Relaxed structures: P63/mmc CaIn2P2(10-10) on P63/mmc SrIn2P2(10-10)

1 cell of CaIn2P2(10-10) on 1 of SrIn2P2(10-10), with [1-210] along [1-210]; the film is strained by +2.6% and +1.8% in the plane and −1.4% along its normal. The learned potential PET-MAD placed the film on the substrate, for up to three pairs of terminations. DFT then relaxed up to 6 Å on each side of the interface, with the rest of the substrate held and the rest of the film rigid, and the same atoms of each slab alone.

The interface (14 Ca, 56 In, 56 P and 14 Sr atoms), relaxed in r2SCAN+rVV10:
140
Lattice="4.1076 0 0 0 17.8801 0 0 0 64" pbc="T T F"
In 4.106 12.035 7.426
In 0.003 14.798 7.408
P 2.053 10.722 8.076
P 2.055 16.114 8.06
Sr 4.106 0.213 9.305
Sr 4.107 8.73 9.305
P 2.052 1.941 10.442
P 2.054 7.002 10.438
In 2.051 12.015 10.498
In 2.054 14.823 10.489
In 4.105 3.091 11.557
In 0 5.859 11.555
P 4.105 10.882 11.627
P 0 15.947 11.625
Sr 2.053 0.072 12.823
Sr 2.051 8.865 12.82
P 0 1.946 14.012
P 0 6.994 14.012
In 0 12.021 14.012
In 0 14.8 14.012
In 2.054 3.081 15.198
In 2.054 5.859 15.198
P 2.054 10.886 15.198
P 2.054 15.934 15.198
Sr 0 0 16.384
Sr 0 8.94 16.384
P 2.054 1.946 17.57
P 2.054 6.994 17.57
In 2.054 12.021 17.57
In 2.054 14.8 17.57
In 0 3.081 18.755
In 0 5.859 18.755
P 0 10.886 18.755
P 0 15.934 18.755
Sr 2.054 0 19.941
Sr 2.054 8.94 19.941
P 0 1.946 21.127
P 0 6.994 21.127
In 0 12.021 21.127
In 0 14.8 21.127
In 2.054 3.081 22.313
In 2.054 5.859 22.313
P 2.054 10.886 22.313
P 2.054 15.934 22.313
Sr 0 0 23.498
Sr 0 8.94 23.498
P 2.054 1.946 24.684
P 2.054 6.994 24.684
In 2.054 12.021 24.684
In 2.054 14.8 24.684
In 0 3.081 25.87
In 0 5.859 25.87
P 0 10.886 25.87
P 0 15.934 25.87
Sr 2.054 0.002 27.055
Sr 2.054 8.937 27.054
P 0 1.952 28.241
P 0.001 6.985 28.241
In 0.001 12.021 28.237
In 0.001 14.797 28.236
In 2.054 3.073 29.437
In 2.055 5.863 29.436
P 2.055 10.891 29.416
P 2.054 15.925 29.416
Sr 0.002 8.937 30.604
Sr 0.001 17.877 30.604
P 2.055 1.911 31.803
P 2.056 7.023 31.803
In 2.055 12.002 31.798
In 2.055 14.812 31.797
In 0.001 3.069 32.943
In 0.002 5.865 32.943
P 0.002 10.823 32.967
P 0.002 15.99 32.968
Ca 2.055 8.94 34.109
Ca 2.055 17.873 34.109
P 0.002 1.837 35.248
P 0.003 7.095 35.25
In 0.001 11.998 35.292
In 0.004 14.814 35.294
In 2.056 3.047 36.383
In 2.057 5.887 36.385
P 2.055 10.784 36.407
P 2.058 16.027 36.41
Ca 0.001 8.938 37.561
Ca 0.004 17.873 37.561
P 2.057 1.841 38.704
P 2.056 7.091 38.709
In 2.049 12.002 38.727
In 2.064 14.811 38.732
In 0.002 3.061 39.836
In 0.003 5.871 39.839
P 4.105 10.781 39.858
P 0.008 16.032 39.863
Ca 2.054 8.936 41.008
Ca 2.059 17.876 41.008
P 0.003 1.841 42.151
P 0.002 7.091 42.156
In 4.103 12.002 42.174
In 0.01 14.811 42.18
In 2.056 3.061 43.283
In 2.057 5.871 43.286
P 2.051 10.781 43.306
P 2.062 16.032 43.31
Ca 0.001 8.936 44.456
Ca 0.005 17.876 44.455
P 2.057 1.841 45.599
P 2.056 7.091 45.603
In 2.049 12.002 45.621
In 2.064 14.811 45.627
In 0.002 3.061 46.73
In 0.003 5.871 46.733
P 4.105 10.781 46.753
P 0.008 16.032 46.758
Ca 2.054 8.936 47.903
Ca 2.059 17.876 47.902
P 0.003 1.841 49.046
P 0.002 7.091 49.051
In 4.103 12.002 49.069
In 0.01 14.811 49.074
In 2.056 3.061 50.178
In 2.057 5.871 50.181
P 2.051 10.781 50.2
P 2.062 16.032 50.205
Ca 4.105 9.024 51.344
Ca 0.003 17.788 51.349
P 2.056 1.865 52.502
P 2.054 7.076 52.502
In 2.05 11.993 52.632
In 2.058 14.83 52.64
In 0.002 3.054 53.587
In 0.001 5.893 53.592
P 4.105 10.732 53.68
P 0.003 16.083 53.688
Ca 2.051 9.086 54.669
Ca 2.055 17.729 54.671
P 0.002 1.728 55.969
P 0.002 7.219 55.978
In 2.055 3.07 56.604
In 2.056 5.871 56.614

The strained slab of P63/mmc CaIn2P2(10-10) alone (14 Ca, 28 In and 28 P atoms), relaxed in r2SCAN+rVV10:
70
Lattice="4.1076 0 0 0 17.8801 0 0 0 38.4" pbc="T T F"
In 2.056 12.02 7.165
In 2.06 14.79 7.171
P 0.003 10.631 7.628
P 0.006 16.179 7.63
Ca 2.059 0.171 8.999
Ca 2.057 8.759 8.998
P 0.005 1.802 9.96
P 0.004 7.128 9.962
In 0.003 11.975 10.048
In 0.006 14.835 10.051
In 2.059 3.039 11.037
In 2.058 5.892 11.039
P 2.056 10.802 11.125
P 2.061 16.008 11.129
Ca 0.006 0.107 12.318
Ca 0.003 8.821 12.319
P 2.06 1.839 13.448
P 2.058 7.09 13.452
In 2.052 12 13.47
In 2.066 14.809 13.476
In 0.004 3.059 14.579
In 0.006 5.869 14.582
P 0 10.779 14.602
P 0.011 16.031 14.606
Ca 2.057 8.934 15.752
Ca 2.061 17.874 15.751
P 0.006 1.839 16.895
P 0.004 7.09 16.9
In 4.106 12 16.917
In 0.013 14.809 16.923
In 2.058 3.059 18.027
In 2.059 5.869 18.029
P 2.054 10.779 18.049
P 2.064 16.031 18.054
Ca 0.003 8.934 19.199
Ca 0.007 17.874 19.198
P 2.06 1.839 20.342
P 2.058 7.09 20.347
In 2.052 12 20.365
In 2.066 14.809 20.37
In 0.004 3.059 21.474
In 0.006 5.869 21.477
P 0 10.779 21.496
P 0.011 16.031 21.501
Ca 2.057 8.934 22.646
Ca 2.061 17.874 22.646
P 0.006 1.839 23.79
P 0.004 7.09 23.794
In 4.106 12 23.812
In 0.013 14.809 23.818
In 2.058 3.059 24.921
In 2.059 5.869 24.924
P 2.054 10.779 24.944
P 2.064 16.031 24.948
Ca 0 9.022 26.087
Ca 0.006 17.787 26.092
P 2.059 1.863 27.246
P 2.057 7.074 27.246
In 2.053 11.991 27.375
In 2.06 14.828 27.383
In 0.004 3.052 28.33
In 0.004 5.891 28.335
P 0 10.73 28.423
P 0.005 16.081 28.431
Ca 2.054 9.084 29.413
Ca 2.057 17.728 29.414
P 0.004 1.727 30.713
P 0.004 7.217 30.722
In 2.057 3.068 31.348
In 2.058 5.869 31.357
